Relaxed structures: Pmn21 WTe2(001) on Fm-3m TaN(100)

5 cells of WTe2(001) on 12 of TaN(100), with [2-10] along [01-2]; the film is strained by +4.5% and +0.7% in the plane and −3.1% along its normal. The learned potential PET-MAD placed the film on the substrate, for up to three pairs of terminations. DFT then relaxed up to 6 Å on each side of the interface, with the rest of the substrate held and the rest of the film rigid, and the same atoms of each slab alone.

The interface (72 N, 72 Ta, 40 Te and 20 W atoms), relaxed in r2SCAN+rVV10:
204
Lattice="3.1032 9.3095 0 -12.4126 0 0 0 0 38.4" pbc="T T F"
N -9.587 3.003 6.726
N -6.484 3.003 6.726
N -3.381 3.003 6.726
N -0.277 3.003 6.726
N -9.587 6.106 6.726
N -6.484 6.106 6.726
N -3.381 6.106 6.726
N -0.277 6.106 6.726
N -6.484 9.209 6.726
N -3.381 9.209 6.726
N -0.277 9.209 6.726
N 2.826 9.209 6.726
Ta -11.14 1.448 7.087
Ta -8.037 1.448 7.087
Ta -4.934 1.448 7.087
Ta -1.831 1.448 7.087
Ta -8.037 4.551 7.087
Ta -4.934 4.551 7.087
Ta -1.831 4.551 7.087
Ta 1.272 4.551 7.087
Ta -8.037 7.654 7.087
Ta -4.934 7.654 7.087
Ta -1.831 7.654 7.087
Ta 1.272 7.654 7.087
Ta -9.547 3.025 9.012
Ta -6.444 3.025 9.012
Ta -3.341 3.025 9.012
Ta -0.238 3.025 9.012
Ta -9.547 6.128 9.012
Ta -6.444 6.128 9.012
Ta -3.341 6.128 9.012
Ta -0.238 6.128 9.012
Ta -6.444 9.231 9.012
Ta -3.341 9.231 9.012
Ta -0.238 9.231 9.012
Ta 2.865 9.231 9.012
N -11.098 1.476 9.264
N -7.995 1.476 9.264
N -4.892 1.476 9.264
N -1.789 1.476 9.264
N -7.995 4.58 9.264
N -4.892 4.58 9.264
N -1.789 4.58 9.264
N 1.314 4.58 9.264
N -7.995 7.683 9.264
N -4.892 7.683 9.264
N -1.789 7.683 9.264
N 1.314 7.683 9.264
N -9.61 3.011 11.267
N -6.507 3.011 11.267
N -3.404 3.011 11.267
N -0.301 3.011 11.267
N -9.61 6.114 11.267
N -6.507 6.114 11.267
N -3.404 6.114 11.267
N -0.301 6.114 11.267
N -6.507 9.217 11.267
N -3.404 9.217 11.267
N -0.301 9.217 11.267
N 2.802 9.217 11.267
Ta -11.154 1.462 11.479
Ta -8.05 1.462 11.479
Ta -4.947 1.462 11.479
Ta -1.844 1.462 11.479
Ta -8.05 4.565 11.479
Ta -4.947 4.565 11.479
Ta -1.844 4.565 11.479
Ta 1.259 4.565 11.479
Ta -8.05 7.668 11.479
Ta -4.947 7.668 11.479
Ta -1.844 7.668 11.479
Ta 1.259 7.668 11.479
Ta -9.391 3.012 13.482
Ta -3.186 3.027 13.476
Ta -0.413 3.045 13.509
Ta -6.574 3.074 13.487
Ta -9.708 6.141 13.5
Ta -6.296 6.098 13.486
Ta -0.073 6.121 13.471
Ta -3.475 6.173 13.484
Ta -3.173 9.211 13.49
Ta -0.405 9.249 13.488
Ta 3.038 9.219 13.483
Ta -6.589 9.269 13.463
N -7.953 1.341 13.64
N -1.785 1.311 13.649
N -7.969 7.525 13.637
N 1.306 7.85 13.643
N -11.112 1.643 13.666
N -4.898 1.635 13.673
N 1.323 4.415 13.66
N -4.849 4.453 13.694
N -8.014 4.725 13.71
N -1.798 4.751 13.669
N -1.758 7.539 13.732
N -4.911 7.833 13.668
N -9.63 0.07 15.65
N -9.518 2.93 15.749
N -3.267 2.942 15.682
N -6.573 3.064 15.7
N -0.327 3.137 15.724
N -0.141 6.098 15.705
N -9.572 6.267 15.703
N 2.974 9.124 15.681
N -3.285 9.164 15.709
Ta -1.7 1.362 15.836
N -6.401 6.061 15.775
N -3.439 6.168 15.791
Ta -7.83 7.695 15.823
Ta 1.28 7.786 15.841
N -0.298 9.292 15.778
Ta -7.991 1.388 15.851
Ta -4.962 1.53 15.887
Ta -11.24 1.566 15.874
Ta -4.879 4.457 15.922
Ta 1.414 4.54 15.859
Ta -8.133 4.646 15.933
Ta -1.85 4.655 15.87
Ta -4.987 7.78 15.87
Ta -1.72 7.59 15.966
Ta -0.278 0.123 17.864
Ta -0.184 2.94 17.886
Ta -6.388 2.976 17.868
Ta -3.316 3.145 17.873
Ta -9.489 6.081 17.875
Ta -0.339 6.082 17.916
N -8.021 7.661 17.934
N 1.308 7.693 17.943
Ta -6.417 9.097 17.854
Ta -3.283 9.3 17.876
N -10.976 1.461 18.036
N -8.024 1.482 17.997
N -1.895 1.523 17.997
Ta -9.529 3.097 17.998
Ta -6.473 5.905 17.98
Ta -3.35 6.351 17.992
Ta -0.35 9.191 18.013
N -4.813 1.512 18.111
N -4.823 4.629 18.145
N -1.814 4.593 18.058
N 1.278 4.616 18.059
N -4.919 7.652 18.082
N -7.981 4.471 18.207
N -1.8 7.72 18.262
Te -3.257 3.292 20.634
Te -9.497 6.986 20.613
Te -6.457 8.931 20.647
Te -6.524 1.583 20.765
Te -0.275 5.438 20.804
Te -0.23 1.412 21.058
Te -6.365 5.232 21.115
Te -9.608 3.305 21.183
Te -3.37 6.912 21.165
Te -0.232 8.989 21.188
W -8.297 8.483 22.509
W -8.479 1.006 22.577
W -5.015 3.027 22.558
W -2.207 4.734 22.567
W 1.195 6.833 22.588
W -2.413 1.909 22.706
W 0.365 3.626 22.656
W -8.595 5.628 22.686
W -5.673 7.439 22.72
W -2.721 9.169 22.659
Te -7.453 3.285 23.958
Te -1.302 7.016 23.978
Te -10.741 1.49 24.074
Te -4.455 5.215 24.143
Te 1.821 8.998 24.095
Te -4.396 1.322 24.519
Te -10.575 5.084 24.506
Te -1.356 3.333 24.73
Te -7.508 7.031 24.683
Te -4.456 8.876 24.684
Te -11.909 0.074 27.576
Te -8.806 1.936 27.576
Te -5.703 3.798 27.576
Te -2.6 5.66 27.576
Te 0.503 7.522 27.576
Te -5.72 0.12 28.206
Te -2.617 1.982 28.206
Te 0.486 3.844 28.206
Te -8.823 5.705 28.206
Te -5.72 7.567 28.206
W -10.054 0.5 29.513
W -6.951 2.362 29.513
W -3.847 4.224 29.513
W -0.744 6.086 29.513
W 2.359 7.947 29.513
W -0.259 1.56 29.709
W -9.568 3.422 29.709
W -6.465 5.284 29.709
W -3.362 7.146 29.709
W -0.259 9.008 29.709
Te -7.697 0.074 31.042
Te -4.593 1.936 31.042
Te -1.49 3.797 31.042
Te 1.613 5.659 31.042
Te -7.697 7.521 31.042
Te -1.499 0.114 31.648
Te -10.809 1.976 31.648
Te -7.706 3.838 31.648
Te -4.602 5.7 31.648
Te -1.499 7.562 31.648

The strained slab of Pmn21 WTe2(001) alone (40 Te and 20 W atoms), relaxed in r2SCAN+rVV10:
60
Lattice="3.1032 9.3095 0 -12.4126 0 0 0 0 25.6" pbc="T T F"
Te -10.005 0.117 7.295
Te -6.902 1.975 7.293
Te -3.801 3.837 7.293
Te -0.697 5.701 7.298
Te 2.408 7.561 7.294
Te -3.793 0.074 7.899
Te -0.691 1.936 7.899
Te -9.999 3.797 7.904
Te -6.897 5.656 7.902
Te -3.796 7.519 7.903
W -8.771 1.564 9.225
W -5.672 3.422 9.225
W -2.574 5.284 9.226
W 0.538 7.15 9.226
W -8.775 9.013 9.224
W -6.12 0.514 9.44
W -3.021 2.377 9.441
W 0.081 4.235 9.442
W -9.228 6.095 9.442
W -6.126 7.959 9.441
Te -1.795 0.141 10.737
Te -11.105 1.998 10.735
Te -7.999 3.86 10.74
Te -4.899 5.723 10.739
Te -1.793 7.586 10.734
Te -7.996 0.094 11.372
Te -4.892 1.957 11.375
Te -1.791 3.821 11.375
Te 1.313 5.679 11.375
Te -7.999 7.545 11.374
Te -0.118 0.832 14.246
Te -9.427 2.694 14.246
Te -6.324 4.556 14.246
Te -3.221 6.418 14.246
Te -0.118 8.28 14.246
Te -6.341 0.877 14.876
Te -3.238 2.739 14.876
Te -0.135 4.601 14.876
Te -9.444 6.463 14.876
Te -6.341 8.325 14.876
W -10.675 1.258 16.183
W -7.572 3.119 16.183
W -4.468 4.981 16.183
W -1.365 6.843 16.183
W 1.738 8.705 16.183
W -3.983 0.456 16.38
W -0.88 2.318 16.38
W -10.189 4.18 16.38
W -7.086 6.042 16.38
W -3.983 7.903 16.38
Te -8.318 0.831 17.712
Te -5.214 2.693 17.712
Te -2.111 4.555 17.712
Te 0.992 6.417 17.712
Te -8.318 8.279 17.712
Te -2.12 0.872 18.318
Te -11.43 2.734 18.318
Te -8.327 4.596 18.318
Te -5.223 6.458 18.318
Te -2.12 8.32 18.318
